Relaxed structures: amorphous Al0.8B0.2O0.33N0.78 on GaN

The learned potential PET-MAD made the insulator by melting and quenching. DFT then relaxed each cell, the stacks only partly.

A periodic stack with two interfaces, and hydrogen caps where the channel is cut (Al60B15Ga120H18N183O27), relaxed in r2SCAN:
423
Lattice="9.5674 5.5237 0 -9.5674 5.5237 0 0 0 48.1088" pbc="T T T"
Ga -1.554 2.828 0.006
Ga -0.052 5.573 0.037
Ga -4.763 2.782 0.069
Ga 3.216 5.562 0.134
Ga 1.621 8.286 0.096
Ga 1.576 2.791 0.299
N -3.154 1.853 0.632
N 3.196 1.877 0.636
N -8.022 4.639 0.576
N -4.797 4.671 0.565
N 1.574 4.65 0.632
N 7.964 4.663 0.627
N -3.183 7.375 0.58
N 0.009 1.868 0.729
N 4.792 4.586 0.663
N -1.639 4.662 0.662
N -0.002 7.407 0.682
N 3.208 7.396 0.738
Ga -3.185 7.358 2.539
Ga -3.181 1.836 2.583
Ga -0.014 1.832 2.648
Ga -7.985 4.614 2.561
Ga -4.776 4.622 2.55
Ga -1.612 4.614 2.585
Ga 1.587 4.623 2.632
Ga 4.798 4.592 2.597
Ga 7.972 4.61 2.57
Ga -6.357 7.364 2.608
Ga -0.007 7.375 2.607
Ga 3.193 7.375 2.646
N 0 0 3.237
N -4.784 2.762 3.237
N -1.595 2.762 3.237
N 1.595 2.762 3.237
N 4.784 2.762 3.237
N -6.378 5.524 3.237
N -3.189 5.524 3.237
N 0 5.524 3.237
N 3.189 5.524 3.237
N 6.378 5.524 3.237
N -1.595 8.286 3.237
N 1.595 8.286 3.237
Ga 0 0 5.194
Ga -4.784 2.762 5.194
Ga -1.595 2.762 5.194
Ga 1.595 2.762 5.194
Ga 4.784 2.762 5.194
Ga -6.378 5.524 5.194
Ga -3.189 5.524 5.194
Ga 0 5.524 5.194
Ga 3.189 5.524 5.194
Ga 6.378 5.524 5.194
Ga -1.595 8.286 5.194
Ga 1.595 8.286 5.194
N -3.189 1.841 5.835
N 0 1.841 5.835
N 3.189 1.841 5.835
N -7.973 4.603 5.835
N -4.784 4.603 5.835
N -1.595 4.603 5.835
N 1.595 4.603 5.835
N 4.784 4.603 5.835
N 7.973 4.603 5.835
N -3.189 7.365 5.835
N 0 7.365 5.835
N 3.189 7.365 5.835
Ga -3.189 1.841 7.792
Ga 0 1.841 7.792
Ga 3.189 1.841 7.792
Ga -7.973 4.603 7.792
Ga -4.784 4.603 7.792
Ga -1.595 4.603 7.792
Ga 1.595 4.603 7.792
Ga 4.784 4.603 7.792
Ga 7.973 4.603 7.792
Ga -3.189 7.365 7.792
Ga 0 7.365 7.792
Ga 3.189 7.365 7.792
N 0 0 8.432
N -4.784 2.762 8.432
N -1.595 2.762 8.432
N 1.595 2.762 8.432
N 4.784 2.762 8.432
N -6.378 5.524 8.432
N -3.189 5.524 8.432
N 0 5.524 8.432
N 3.189 5.524 8.432
N 6.378 5.524 8.432
N -1.595 8.286 8.432
N 1.595 8.286 8.432
Ga 0 0 10.389
Ga -4.784 2.762 10.389
Ga -1.595 2.762 10.389
Ga 1.595 2.762 10.389
Ga 4.784 2.762 10.389
Ga -6.378 5.524 10.389
Ga -3.189 5.524 10.389
Ga 0 5.524 10.389
Ga 3.189 5.524 10.389
Ga 6.378 5.524 10.389
Ga -1.595 8.286 10.389
Ga 1.595 8.286 10.389
N -3.189 1.841 11.029
N 0 1.841 11.029
N 3.189 1.841 11.029
N -7.973 4.603 11.029
N -4.784 4.603 11.029
N -1.595 4.603 11.029
N 1.595 4.603 11.029
N 4.784 4.603 11.029
N 7.973 4.603 11.029
N -3.189 7.365 11.029
N 0 7.365 11.029
N 3.189 7.365 11.029
H -3.189 1.841 12.049
H 0 1.841 12.049
H 3.189 1.841 12.049
H -7.973 4.603 12.049
H -1.595 4.603 12.049
H 4.784 4.603 12.049
H -3.189 7.365 12.049
H 0 7.365 12.049
H 3.189 7.365 12.049
H -3.189 1.841 16.009
H 0 1.841 16.009
H 3.189 1.841 16.009
H -7.973 4.603 16.009
H -1.595 4.603 16.009
H 4.784 4.603 16.009
H -3.189 7.365 16.009
H 0 7.365 16.009
H 3.189 7.365 16.009
N -3.189 1.841 17.029
N 0 1.841 17.029
N 3.189 1.841 17.029
N -7.973 4.603 17.029
N -4.784 4.603 17.029
N -1.595 4.603 17.029
N 1.595 4.603 17.029
N 4.784 4.603 17.029
N 7.973 4.603 17.029
N -3.189 7.365 17.029
N 0 7.365 17.029
N 3.189 7.365 17.029
Ga 0 0 17.669
Ga -4.784 2.762 17.669
Ga -1.595 2.762 17.669
Ga 1.595 2.762 17.669
Ga 4.784 2.762 17.669
Ga -6.378 5.524 17.669
Ga -3.189 5.524 17.669
Ga 0 5.524 17.669
Ga 3.189 5.524 17.669
Ga 6.378 5.524 17.669
Ga -1.595 8.286 17.669
Ga 1.595 8.286 17.669
N 0 0 19.626
N -4.784 2.762 19.626
N -1.595 2.762 19.626
N 1.595 2.762 19.626
N 4.784 2.762 19.626
N -6.378 5.524 19.626
N -3.189 5.524 19.626
N 0 5.524 19.626
N 3.189 5.524 19.626
N 6.378 5.524 19.626
N -1.595 8.286 19.626
N 1.595 8.286 19.626
Ga -3.189 1.841 20.266
Ga 0 1.841 20.266
Ga 3.189 1.841 20.266
Ga -7.973 4.603 20.266
Ga -4.784 4.603 20.266
Ga -1.595 4.603 20.266
Ga 1.595 4.603 20.266
Ga 4.784 4.603 20.266
Ga 7.973 4.603 20.266
Ga -3.189 7.365 20.266
Ga 0 7.365 20.266
Ga 3.189 7.365 20.266
N -3.189 1.841 22.223
N 0 1.841 22.223
N 3.189 1.841 22.223
N -7.973 4.603 22.223
N -4.784 4.603 22.223
N -1.595 4.603 22.223
N 1.595 4.603 22.223
N 4.784 4.603 22.223
N 7.973 4.603 22.223
N -3.189 7.365 22.223
N 0 7.365 22.223
N 3.189 7.365 22.223
Ga 0 0 22.863
Ga -4.784 2.762 22.863
Ga -1.595 2.762 22.863
Ga 1.595 2.762 22.863
Ga 4.784 2.762 22.863
Ga -6.378 5.524 22.863
Ga -3.189 5.524 22.863
Ga 0 5.524 22.863
Ga 3.189 5.524 22.863
Ga 6.378 5.524 22.863
Ga -1.595 8.286 22.863
Ga 1.595 8.286 22.863
N 0 0 24.82
N -4.784 2.762 24.82
N -1.595 2.762 24.82
N 1.595 2.762 24.82
N 4.784 2.762 24.82
N -6.378 5.524 24.82
N -3.189 5.524 24.82
N 0 5.524 24.82
N 3.189 5.524 24.82
N 6.378 5.524 24.82
N -1.595 8.286 24.82
N 1.595 8.286 24.82
Ga 3.192 1.847 25.418
Ga 1.594 4.601 25.441
Ga -0.011 1.829 25.458
Ga -4.783 4.594 25.454
Ga -1.589 4.589 25.465
Ga 4.792 4.595 25.458
Ga -3.174 7.384 25.471
Ga -0.014 7.374 25.497
Ga 3.186 7.362 25.475
Ga 6.376 7.36 25.489
Ga -1.585 10.125 25.507
Ga 1.586 10.116 25.455
N -6.38 7.349 27.328
N -0.033 1.797 27.39
N -1.594 4.547 27.434
N 4.815 4.539 27.388
N -4.763 4.568 27.438
N 1.595 4.572 27.377
N 3.199 7.318 27.439
N -3.148 7.386 27.416
N -0.039 7.355 27.44
N 1.61 10.062 27.384
N 6.351 7.345 27.461
N -1.554 10.144 27.451
Ga -3.163 5.552 27.942
Ga 1.573 2.719 27.959
Ga 3.225 5.435 28.02
Ga -6.378 5.503 27.952
Ga 0.015 5.509 28.021
Ga -4.786 8.215 28.004
Ga -1.601 2.685 28.113
Ga 6.392 5.476 28.112
Ga 1.573 8.228 28.085
Ga 4.763 8.252 28.075
Ga 0.059 11.011 28.112
Ga -1.597 8.356 28.296
O -3.076 5.609 29.842
N -6.458 5.791 29.841
B 1.889 1.111 29.91
N 1.516 2.527 29.897
N 3.199 5.227 29.928
O -4.746 8.076 29.905
N 0.003 5.39 29.961
N 6.256 5.371 29.976
N -8.877 5.736 29.973
N 1.617 8.113 30.015
N -1.674 2.723 30.114
O 4.501 8.075 30.088
N -1.373 8.519 30.157
Al -1.652 4.6 30.296
Al 1.597 4.331 30.447
Al 4.801 4.301 30.525
Al -4.734 6.279 30.612
Al 3.016 6.98 30.614
Al -0.065 7.294 30.615
Al 1.86 9.897 30.656
Al -0.203 1.598 30.911
Al 6.809 6.839 30.949
B -4.504 3.134 31.291
Al 7.421 4.304 31.296
N -4.564 4.484 31.649
N 8.116 6.005 31.952
O 5.618 4.047 32.065
O 5.673 7.659 32.069
N 1.816 4.223 32.248
B -5.762 4.985 32.205
O -5.598 6.462 32.281
N -7.018 4.324 32.36
N 2.714 6.685 32.38
N -0.464 6.874 32.359
O 0.481 2.127 32.508
B 1.503 2.992 32.88
B 2.379 5.393 32.945
B -1.293 7.794 32.861
Al 2.607 8.315 33.362
N -1.849 8.892 33.402
Al -0.805 1.157 33.642
Al 5.85 3.9 33.84
Al 0.449 6.331 33.942
Al -5.762 7.12 33.908
O 2.202 2.562 34.011
Al 5.939 7.406 33.985
N -1.927 2.441 34.348
N 2.23 5.4 34.404
N 1.031 8.102 34.444
N 4.216 8.205 34.479
N 5.471 5.615 34.615
N -4.61 8.174 34.779
N -0.826 5.608 34.918
Al -0.607 9.159 34.853
N -0.012 10.975 34.934
Al 3.705 6.41 35.011
N -5.934 5.794 35.241
Al -1.448 3.959 35.317
Al 1.966 3.819 35.361
Al -4.916 4.237 35.404
Al -7.668 5.273 35.655
B 1.475 8.084 35.831
O -3.28 4.435 36.037
O 0.346 3.422 36.087
B 5.229 5.307 36.102
Al -5.282 7.401 36.329
B -0.171 0.303 36.4
N -1.18 8.349 36.432
Al -0.605 6.536 36.476
N 2.02 9.18 36.541
O 1.274 6.935 36.632
O 2.799 2.932 36.701
N 4.092 5.924 36.684
O 6.024 4.466 36.851
N 1.116 0.735 36.958
O 8.368 5.472 37.195
Al -2.842 8.361 37.316
Al 1.137 2.511 37.4
Al -2.985 5.205 37.725
N -4.11 6.992 37.739
N -1.225 5.587 37.875
Al 1.864 8.067 38.038
Al -0.587 9.362 38.117
Al 6.704 5.31 38.427
Al 3.69 6.024 38.454
Al -7.873 5.893 38.738
O -2.233 9.185 38.792
N -3.505 3.908 38.876
N 0.301 7.883 38.982
N 3.328 7.771 39.086
N 1.071 2.179 39.208
Al -0.084 6.06 39.222
N -6.205 5.383 39.371
N 5.086 5.416 39.424
Al -5.15 3.759 39.519
N 1.791 5.388 39.476
Al -4.961 6.903 39.509
N 0.347 10.471 39.495
N 7.434 6.599 39.569
Al -2.414 2.896 39.84
Al -0.347 1.163 40.149
O 3.685 2.92 40.125
Al 1.9 3.566 40.128
Al 0.232 8.902 40.5
Al 2.485 6.934 40.587
Al 4.392 4.409 40.788
N -1.036 5.945 40.912
Al 6.166 6.05 40.865
B -2.358 6.252 40.913
N -3.683 6.57 40.943
N -1.176 3.053 41.107
Al -6.845 4.63 41.105
N 1.781 8.534 41.444
N -5.131 4.025 41.568
O 5.946 4.357 41.631
N 3.479 5.844 41.712
O -0.923 9.09 41.81
Al -0.356 4.41 41.857
O -6.645 6.214 41.935
N -0.031 0.808 41.992
N 1.441 3.521 41.987
Al -4.849 5.772 42.24
N 6.262 7.152 42.266
Al 1.52 1.645 42.465
Al -1.531 1.904 42.538
Al -2.482 9.077 42.642
Al -4.575 2.763 42.791
Al -0.204 10.32 42.928
B 3.58 5.995 43.107
Al 1.826 8.377 43.282
Al 2.359 3.724 43.546
N -0.692 4.875 43.689
B -0.1 6.071 43.685
O -2.833 7.839 43.729
O 7.798 4.776 43.811
N 3.45 7.398 43.767
N 0.529 7.198 43.924
N 3.75 4.784 43.959
N 1.218 9.965 44.031
N -4.751 5.998 44.087
O -1.029 1.923 44.233
N 2.102 2.016 44.297
N -3.661 3.743 44.34
B -3.882 5.156 44.777
Al -8.206 5.87 45.12
Al -5.853 7.034 45.106
B -4.195 3.097 45.373
Al -1.348 4.626 45.425
Al -3.04 7.519 45.377
Al 4.647 4.562 45.534
Al 7.912 4.725 45.531
B -0.866 1.877 45.555
Al 3.21 7.204 45.6
Al 0.078 7.494 45.667
N -2.988 5.642 45.924
N -0.34 0.497 46.118
N -4.74 8.264 46.067
O 6.271 5.206 46.198
N -1.461 8.454 46.166
N -1.128 3.038 46.339
O -0.232 5.814 46.322
O -6.767 5.921 46.268
N 4.632 8.127 46.344
O 3.45 5.612 46.423
O 1.693 7.861 46.378
Ga -3.181 5.551 47.911
Ga -0.053 0.108 48.013
Ga -4.77 8.289 48
Ga 6.347 5.54 48.084
Ga -6.43 5.557 48.054
Ga -1.584 8.343 48.075

A periodic stack with two interfaces, and hydrogen caps where the channel is cut (Al60B15Ga120H18N183O27), relaxed in r2SCAN:
423
Lattice="9.5674 5.5237 0 -9.5674 5.5237 0 0 0 49.2847" pbc="T T T"
Ga -3.214 5.492 0.037
Ga -4.655 8.344 0.133
Ga -1.661 2.77 0.263
N 6.232 7.434 0.466
N -0.06 7.459 0.526
N -0.036 1.863 0.62
N -4.84 4.597 0.638
N 1.468 4.65 0.619
N 7.847 4.649 0.616
N -7.99 4.717 0.57
N 4.691 4.691 0.608
N 3.183 1.992 0.659
N -1.625 4.594 0.687
N 3.097 7.363 0.739
N -3.21 7.254 0.851
Ga -0.006 7.382 2.521
Ga 0.015 1.838 2.603
Ga 3.191 1.862 2.592
Ga -7.971 4.613 2.555
Ga -4.788 4.599 2.577
Ga -1.595 4.624 2.634
Ga 1.579 4.612 2.561
Ga 4.766 4.621 2.572
Ga 7.952 4.599 2.563
Ga 3.179 7.361 2.622
Ga 6.334 7.362 2.564
Ga -3.184 7.352 2.692
N 0 0 3.237
N -4.784 2.762 3.237
N -1.595 2.762 3.237
N 1.595 2.762 3.237
N 4.784 2.762 3.237
N -6.378 5.524 3.237
N -3.189 5.524 3.237
N 0 5.524 3.237
N 3.189 5.524 3.237
N 6.378 5.524 3.237
N -1.595 8.286 3.237
N 1.595 8.286 3.237
Ga 0 0 5.194
Ga -4.784 2.762 5.194
Ga -1.595 2.762 5.194
Ga 1.595 2.762 5.194
Ga 4.784 2.762 5.194
Ga -6.378 5.524 5.194
Ga -3.189 5.524 5.194
Ga 0 5.524 5.194
Ga 3.189 5.524 5.194
Ga 6.378 5.524 5.194
Ga -1.595 8.286 5.194
Ga 1.595 8.286 5.194
N -3.189 1.841 5.834
N 0 1.841 5.834
N 3.189 1.841 5.834
N -7.973 4.603 5.834
N -4.784 4.603 5.834
N -1.595 4.603 5.834
N 1.595 4.603 5.834
N 4.784 4.603 5.834
N 7.973 4.603 5.834
N -3.189 7.365 5.834
N 0 7.365 5.834
N 3.189 7.365 5.834
Ga -3.189 1.841 7.792
Ga 0 1.841 7.792
Ga 3.189 1.841 7.792
Ga -7.973 4.603 7.792
Ga -4.784 4.603 7.792
Ga -1.595 4.603 7.792
Ga 1.595 4.603 7.792
Ga 4.784 4.603 7.792
Ga 7.973 4.603 7.792
Ga -3.189 7.365 7.792
Ga 0 7.365 7.792
Ga 3.189 7.365 7.792
N 0 0 8.432
N -4.784 2.762 8.432
N -1.595 2.762 8.432
N 1.595 2.762 8.432
N 4.784 2.762 8.432
N -6.378 5.524 8.432
N -3.189 5.524 8.432
N 0 5.524 8.432
N 3.189 5.524 8.432
N 6.378 5.524 8.432
N -1.595 8.286 8.432
N 1.595 8.286 8.432
Ga 0 0 10.389
Ga -4.784 2.762 10.389
Ga -1.595 2.762 10.389
Ga 1.595 2.762 10.389
Ga 4.784 2.762 10.389
Ga -6.378 5.524 10.389
Ga -3.189 5.524 10.389
Ga 0 5.524 10.389
Ga 3.189 5.524 10.389
Ga 6.378 5.524 10.389
Ga -1.595 8.286 10.389
Ga 1.595 8.286 10.389
N -3.189 1.841 11.029
N 0 1.841 11.029
N 3.189 1.841 11.029
N -7.973 4.603 11.029
N -4.784 4.603 11.029
N -1.595 4.603 11.029
N 1.595 4.603 11.029
N 4.784 4.603 11.029
N 7.973 4.603 11.029
N -3.189 7.365 11.029
N 0 7.365 11.029
N 3.189 7.365 11.029
H -3.189 1.841 12.049
H 0 1.841 12.049
H 3.189 1.841 12.049
H -7.973 4.603 12.049
H -1.595 4.603 12.049
H 4.784 4.603 12.049
H -3.189 7.365 12.049
H 0 7.365 12.049
H 3.189 7.365 12.049
H -3.189 1.841 16.009
H 0 1.841 16.009
H 3.189 1.841 16.009
H -7.973 4.603 16.009
H -1.595 4.603 16.009
H 4.784 4.603 16.009
H -3.189 7.365 16.009
H 0 7.365 16.009
H 3.189 7.365 16.009
N -3.189 1.841 17.029
N 0 1.841 17.029
N 3.189 1.841 17.029
N -7.973 4.603 17.029
N -4.784 4.603 17.029
N -1.595 4.603 17.029
N 1.595 4.603 17.029
N 4.784 4.603 17.029
N 7.973 4.603 17.029
N -3.189 7.365 17.029
N 0 7.365 17.029
N 3.189 7.365 17.029
Ga 0 0 17.669
Ga -4.784 2.762 17.669
Ga -1.595 2.762 17.669
Ga 1.595 2.762 17.669
Ga 4.784 2.762 17.669
Ga -6.378 5.524 17.669
Ga -3.189 5.524 17.669
Ga 0 5.524 17.669
Ga 3.189 5.524 17.669
Ga 6.378 5.524 17.669
Ga -1.595 8.286 17.669
Ga 1.595 8.286 17.669
N 0 0 19.626
N -4.784 2.762 19.626
N -1.595 2.762 19.626
N 1.595 2.762 19.626
N 4.784 2.762 19.626
N -6.378 5.524 19.626
N -3.189 5.524 19.626
N 0 5.524 19.626
N 3.189 5.524 19.626
N 6.378 5.524 19.626
N -1.595 8.286 19.626
N 1.595 8.286 19.626
Ga -3.189 1.841 20.266
Ga 0 1.841 20.266
Ga 3.189 1.841 20.266
Ga -7.973 4.603 20.266
Ga -4.784 4.603 20.266
Ga -1.595 4.603 20.266
Ga 1.595 4.603 20.266
Ga 4.784 4.603 20.266
Ga 7.973 4.603 20.266
Ga -3.189 7.365 20.266
Ga 0 7.365 20.266
Ga 3.189 7.365 20.266
N -3.189 1.841 22.223
N 0 1.841 22.223
N 3.189 1.841 22.223
N -7.973 4.603 22.223
N -4.784 4.603 22.223
N -1.595 4.603 22.223
N 1.595 4.603 22.223
N 4.784 4.603 22.223
N 7.973 4.603 22.223
N -3.189 7.365 22.223
N 0 7.365 22.223
N 3.189 7.365 22.223
Ga 0 0 22.863
Ga -4.784 2.762 22.863
Ga -1.595 2.762 22.863
Ga 1.595 2.762 22.863
Ga 4.784 2.762 22.863
Ga -6.378 5.524 22.863
Ga -3.189 5.524 22.863
Ga 0 5.524 22.863
Ga 3.189 5.524 22.863
Ga 6.378 5.524 22.863
Ga -1.595 8.286 22.863
Ga 1.595 8.286 22.863
N 0 0 24.82
N -4.784 2.762 24.82
N -1.595 2.762 24.82
N 1.595 2.762 24.82
N 4.784 2.762 24.82
N -6.378 5.524 24.82
N -3.189 5.524 24.82
N 0 5.524 24.82
N 3.189 5.524 24.82
N 6.378 5.524 24.82
N -1.595 8.286 24.82
N 1.595 8.286 24.82
Ga -4.772 4.593 25.416
Ga -1.578 4.596 25.429
Ga 0.009 1.824 25.487
Ga 3.194 1.848 25.451
Ga 1.611 4.605 25.469
Ga 4.787 4.61 25.479
Ga 7.986 4.61 25.51
Ga -3.181 7.373 25.47
Ga 0.003 7.366 25.45
Ga 3.193 7.353 25.466
Ga 6.391 7.35 25.467
Ga 1.586 10.124 25.491
N -4.69 4.55 27.339
N -1.507 4.56 27.367
N 1.68 4.585 27.407
N 4.833 4.588 27.428
N -6.334 7.349 27.399
N 0.058 7.346 27.366
N 3.255 7.32 27.407
N 6.467 7.306 27.433
N -3.142 7.352 27.439
N 0.057 1.786 27.461
N -7.912 4.578 27.489
N -1.514 10.133 27.457
Ga -6.264 5.484 27.925
Ga -3.1 5.495 27.941
Ga -1.523 2.734 27.99
Ga 0.081 5.516 28.007
Ga 1.653 8.229 28.029
Ga 4.863 8.234 28.001
Ga -4.734 8.277 28.036
Ga 1.635 2.755 28.055
Ga 6.432 5.448 28.139
Ga -1.517 8.271 28.12
Ga 3.257 5.495 28.164
Ga -9.481 5.476 28.278
O -5.751 5.679 29.723
O -2.958 5.108 29.768
N -4.639 2.707 29.907
O 4.539 2.888 29.91
N 0.085 5.495 29.909
O 1.746 7.916 29.889
N -1.254 8.363 29.938
N 1.653 2.742 29.991
O -1.454 2.767 30.056
N 6.396 5.387 30.101
N 3.265 5.503 30.145
N 0.043 0.099 30.275
Al -6.331 7.293 30.416
Al -4.508 4.523 30.467
Al 0.097 7.324 30.52
Al 1.615 4.592 30.625
Al -1.44 4.67 30.597
Al 6.364 7.229 30.646
Al 3.356 7.388 30.618
Al -1.525 10.002 30.625
Al 0.119 1.937 30.754
Al 4.755 4.463 30.847
O -6.779 6.404 31.897
Al -8.35 5.488 32.029
N -4.246 4.692 32.226
O 0.237 7.587 32.26
N 3.451 7.917 32.327
N 1.217 4.473 32.412
N -1.341 4.918 32.382
N 6.738 7.119 32.368
O -1.449 10.002 32.466
N 0.289 1.507 32.605
N 4.347 4.02 32.634
Al -5.335 6.054 32.826
N -3.912 7.248 32.754
Al 8.233 6.206 32.914
B -0.107 4.555 33.025
Al -2.818 5.745 33.065
Al 1.854 7.775 33.054
Al -5.089 3.524 33.342
Al 2.777 4.798 33.385
B -4.624 8.372 33.357
Al -0.466 8.824 33.397
N 1.21 9.7 33.379
B -2.937 1.928 33.716
Al 0.917 2.475 34.225
N -5.804 5.174 34.431
N 1.957 6.467 34.378
O -1.811 1.367 34.458
N -3.771 2.814 34.458
N -0.205 4.021 34.499
N -4.932 8.04 34.778
N 2.374 3.682 34.92
Al -7.631 5.005 34.884
N -2.663 5.562 35.087
N -0.648 8.017 35.078
Al -1.928 3.84 35.166
Al -4.463 6.221 35.293
Al 1.172 5.063 35.405
B 3.624 3.235 35.457
N 0.891 1.043 35.555
O 8.03 4.726 35.635
Al 1.091 7.581 35.652
B -1.516 8.926 35.92
Al -1.122 0.832 36.101
O 1.894 9.14 36.131
Al -3.884 2.659 36.239
Al -1.513 6.601 36.357
N -2.132 2.513 36.711
O 3.976 3.501 36.79
N 0.785 6.195 36.863
N -2.275 8.224 36.896
O -4.493 6.44 37.082
Al -4.011 8.152 37.241
N -4.826 3.706 37.279
Al 1.151 1.134 37.383
Al -6.661 3.876 37.572
O -1.89 5.535 37.899
Al -3.683 5.12 37.982
N -0.606 0.671 38.055
Al 3.28 3.513 38.424
N -7.472 5.347 38.405
Al 1.869 6.443 38.403
Al -1.87 2.028 38.496
N 1.98 2.232 38.704
N 2.953 8.023 38.84
O 4.893 2.866 38.898
Al -4.726 2.989 39.08
N 3.156 5.168 39.063
O 5.878 7.039 39.239
B -7.017 6.464 39.282
Al 0.29 10.59 39.286
O -0.824 3.273 39.379
Al -0.887 5.163 39.398
N -3.908 4.488 39.652
N 0.706 6.193 39.834
Al 4.751 5.71 40.032
Al 0.622 2.458 40.092
B -4.106 8.578 40.175
Al 2.243 8.595 40.402
N 0.473 9.051 40.388
Al 2.07 5.196 40.643
N 5.743 4.352 40.686
N -6.564 6.34 40.657
N 0.453 0.691 40.799
Al -3.405 5.537 41.026
N -1.584 5.831 41.014
N -3.832 7.456 41.032
Al -0.339 7.387 41.101
N 1.386 3.644 41.282
B -7.738 5.995 41.391
O 3.482 6.072 41.413
N 3.208 8.431 41.917
Al 0.114 10.146 41.943
Al -5.272 6.842 42.033
Al -3.08 8.901 42.093
B -0.957 5.381 42.25
B 3.098 7.082 42.371
B 1.103 3.165 42.503
N -1.215 9.003 42.476
N -4.362 5.231 42.593
O 0.104 6.278 42.585
N -7.735 5.309 42.69
O -1.333 4.335 42.997
Al -6.005 4.296 43.093
O 2.517 6.664 43.502
N -5.933 7.59 43.538
N 0.705 2.538 43.584
N -3.559 8.569 43.845
Al 2.005 1.245 43.929
Al 0.932 6.473 44.224
Al -3.738 4.821 44.324
B -4.861 8.133 44.335
Al -1.756 8.701 44.26
Al -0.643 3.605 44.513
O -0.697 7.381 44.836
N -5.383 4.277 44.867
O 0.714 4.849 44.993
O -2.135 4.838 45.324
N -1.147 2.214 45.692
N -7.687 6.164 45.652
N -1.815 9.941 45.7
N 4.57 2.708 45.845
O 1.516 7.392 45.876
Al -6.399 4.71 46.317
Al 7.547 6.277 46.297
Al 0.409 1.512 46.42
Al 5.957 3.983 46.436
Al 2.948 1.94 46.517
Al -0.161 7.251 46.49
Al 1.229 4.715 46.704
B -1.894 5.238 46.684
B -0.84 9.904 46.8
B 2.471 7.248 46.938
Al -4.157 6.917 47.065
O 6.065 5.709 47.209
N 1.502 2.916 47.267
N -0.475 5.542 47.25
N -3.034 5.541 47.432
N 9.074 5.654 47.394
N 2.531 5.897 47.424
O -0.449 8.713 47.407
N -5.799 6.112 47.512
N 2.957 8.55 47.54
N -3.36 8.429 47.895
Ga 4.461 8.373 49.136
Ga 1.565 2.839 49.22
Ga -0.131 5.594 49.221
Ga 3.052 5.591 49.226
Ga 6.253 5.565 49.157
Ga -1.828 8.322 49.205
Ga 1.641 8.397 49.215
Ga 9.467 5.532 49.262
Ga -6.331 5.684 49.271
